Relaxed surfaces of Pd3Ge4 (R-3m)

Miller indices refer to the conventional cell with roughly a = 4.0 Å, c = 27.3 Å. A slab's termination, or an adsorbate's site, needn't be the most stable one. Unless it was free, the lattice is the bulk crystal's, which may come from another functional.

A (10-11) slab with O2H added as an adsorbate (24 Ge, 1 H, 2 O and 18 Pd atoms), relaxed in RPBE with the first 22 atoms held:
45
Lattice="8.0514 0 0 -2.0129 9.2767 0 0 0 23.8309" pbc="T T F"
Ge -0.004 5.238 6.345
Ge 4.022 5.238 6.345
Ge 2.008 1.115 6.432
Ge 6.034 1.115 6.432
Pd -0.005 2.694 6.998
Pd 4.02 2.694 6.998
Pd 2.011 6.55 7.48
Pd 6.036 6.55 7.48
Pd -0.004 0.057 7.687
Pd 4.022 0.057 7.687
Ge 2.007 3.974 7.81
Ge 6.033 3.974 7.81
Ge -0.003 7.915 8.477
Ge 4.023 7.915 8.477
Ge -0.001 1.756 9.525
Ge 4.025 1.756 9.525
Ge 2.014 5.783 9.891
Ge 6.039 5.783 9.891
Pd 2.012 3.217 10.388
Pd 6.038 3.217 10.388
Pd 2.013 0.437 10.665
Pd 6.039 0.437 10.665
Pd 4.024 6.931 10.937
Pd 0.001 6.95 11.037
Ge 0.011 4.359 11.419
Ge 4.016 4.384 11.428
Ge 2.042 8.435 11.826
Ge 6.011 8.436 11.762
Ge 2.04 2.055 12.798
Ge 6.043 2.545 12.936
Ge 3.95 6.256 13.526
Pd 7.805 0.822 13.65
Ge 0.011 6.067 13.552
Pd 4.249 0.885 13.683
Pd 0.246 3.55 13.862
Pd 3.826 3.675 13.86
Pd 6.087 7.422 14.243
Pd 1.873 7.546 14.387
Ge -0.059 9.204 14.73
Ge 6.02 4.82 14.934
Ge 4.028 8.801 14.991
Ge 2.013 5.06 15.117
O 2.093 0.43 16.529
O 0.759 0.611 17.145
H 0.792 1.572 17.322

A (11-20) slab (16 Ge and 12 Pd atoms), relaxed in RPBE:
28
Lattice="6.9727 0 0 2.3242 9.2036 0 0 0 20.3186" pbc="T T F"
Ge 2.356 3.921 6.908
Ge 6.941 5.283 6.908
Pd 7.115 2.731 7.265
Pd 2.182 6.472 7.265
Ge 4.892 1.396 7.415
Ge 4.405 7.807 7.415
Pd 0 0 7.624
Pd 3.486 0 9.135
Pd 3.553 2.78 9.067
Ge 5.914 3.826 9.124
Ge 3.383 5.378 9.124
Pd 5.744 6.423 9.067
Ge 1.257 1.454 9.233
Ge 8.04 7.75 9.233
Ge 4.744 1.454 11.086
Ge 4.553 7.75 11.086
Pd 0 0 11.184
Ge 2.427 3.826 11.194
Ge 6.87 5.378 11.194
Pd 7.039 2.78 11.251
Pd 2.258 6.423 11.251
Pd 3.486 0 12.695
Ge 1.406 1.396 12.904
Ge 7.891 7.807 12.904
Pd 3.629 2.731 13.053
Pd 5.668 6.472 13.053
Ge 5.842 3.921 13.41
Ge 3.455 5.283 13.41

A (11-20) slab with H added as an adsorbate (16 Ge, 1 H and 12 Pd atoms), relaxed in RPBE with the first 14 atoms held:
29
Lattice="6.9727 0 0 2.3242 9.2036 0 0 0 20.3186" pbc="T T F"
Ge 2.356 3.921 5.658
Ge 6.941 5.283 5.658
Pd 7.115 2.731 6.015
Pd 2.182 6.472 6.015
Ge 4.892 1.396 6.165
Ge 4.405 7.807 6.165
Pd 0 0 6.374
Pd 3.553 2.78 7.817
Pd 5.744 6.423 7.817
Pd 3.486 0 7.885
Ge 5.914 3.826 7.874
Ge 3.383 5.378 7.874
Ge 1.257 1.454 7.983
Ge 8.04 7.75 7.983
Ge 4.935 1.112 9.731
Pd 0.382 0 9.933
Ge 2.39 3.81 9.927
Ge 6.886 5.292 9.885
Ge 4.577 7.436 9.893
Pd 6.884 2.754 10.05
Pd 2.143 6.456 10.081
Pd 3.281 0.024 11.24
Pd 4.028 2.755 11.487
Ge 1.57 1.756 11.716
Ge 7.923 8.212 11.654
Pd 6.031 6.49 11.823
Ge 3.707 5.345 11.974
Ge 6.051 3.998 12.354
H 8.622 8.637 13.001

A (11-20) slab with H added as an adsorbate (16 Ge, 1 H and 12 Pd atoms), relaxed in RPBE with the first 14 atoms held:
29
Lattice="6.9727 0 0 2.3242 9.2036 0 0 0 20.3186" pbc="T T F"
Ge 2.356 3.921 5.658
Ge 6.941 5.283 5.658
Pd 7.115 2.731 6.015
Pd 2.182 6.472 6.015
Ge 4.892 1.396 6.165
Ge 4.405 7.807 6.165
Pd 0 0 6.374
Pd 3.553 2.78 7.817
Pd 5.744 6.423 7.817
Pd 3.486 0 7.885
Ge 5.914 3.826 7.874
Ge 3.383 5.378 7.874
Ge 1.257 1.454 7.983
Ge 8.04 7.75 7.983
Ge 4.98 1.149 9.695
Ge 2.405 3.836 9.937
Ge 6.955 5.393 9.889
Pd 6.882 2.829 9.993
Pd 2.262 6.509 10.004
Ge 4.7 7.563 9.953
Pd 0.516 0.124 10.18
Pd 3.404 0.14 11.414
Pd 4.068 2.833 11.568
Ge 8.057 8.212 11.613
Ge 1.518 1.913 11.852
Ge 3.835 5.397 11.887
Pd 6.164 6.55 11.909
Ge 6.202 3.998 12.341
H 4.292 1.293 12.41

A (11-20) slab with H added as an adsorbate (16 Ge, 1 H and 12 Pd atoms), relaxed in RPBE with the first 14 atoms held:
29
Lattice="6.9727 0 0 2.3242 9.2036 0 0 0 20.3186" pbc="T T F"
Ge 2.356 3.921 5.658
Ge 6.941 5.283 5.658
Pd 7.115 2.731 6.015
Pd 2.182 6.472 6.015
Ge 4.892 1.396 6.165
Ge 4.405 7.807 6.165
Pd 0 0 6.374
Pd 3.553 2.78 7.817
Pd 5.744 6.423 7.817
Pd 3.486 0 7.885
Ge 5.914 3.826 7.874
Ge 3.383 5.378 7.874
Ge 1.257 1.454 7.983
Ge 8.04 7.75 7.983
Ge 4.974 1.175 9.69
Ge 2.377 3.828 9.936
Ge 6.96 5.376 9.857
Ge 4.644 7.49 9.924
Pd 2.234 6.497 10
Pd 0.484 0.097 10.087
Pd 6.891 2.825 10.078
Pd 3.341 0.077 11.238
Pd 4.062 2.795 11.482
Ge 7.98 8.284 11.556
Ge 1.631 1.831 11.785
Pd 6.141 6.552 11.843
Ge 3.787 5.366 11.885
Ge 6.102 4.048 12.329
H 3.063 5.696 13.24

A (11-20) slab (16 Ge and 12 Pd atoms), relaxed in RPBE with the first 14 atoms held:
28
Lattice="6.9727 0 0 2.3242 9.2036 0 0 0 20.3186" pbc="T T F"
Ge 2.356 3.921 5.658
Ge 6.941 5.283 5.658
Pd 7.115 2.731 6.015
Pd 2.182 6.472 6.015
Ge 4.892 1.396 6.165
Ge 4.405 7.807 6.165
Pd 0 0 6.374
Pd 3.553 2.78 7.817
Pd 5.744 6.423 7.817
Pd 3.486 0 7.885
Ge 5.914 3.826 7.874
Ge 3.383 5.378 7.874
Ge 1.257 1.454 7.983
Ge 8.04 7.75 7.983
Ge 4.931 1.177 9.702
Ge 2.389 3.839 9.927
Ge 6.891 5.38 9.913
Ge 4.63 7.506 9.894
Pd 2.193 6.491 10.035
Pd 0.441 0.084 10.068
Pd 6.89 2.827 10.052
Pd 3.295 0.09 11.268
Pd 4.063 2.815 11.483
Ge 7.935 8.282 11.545
Ge 1.591 1.859 11.776
Ge 3.751 5.379 11.94
Pd 6.063 6.56 11.899
Ge 6.1 4.035 12.364
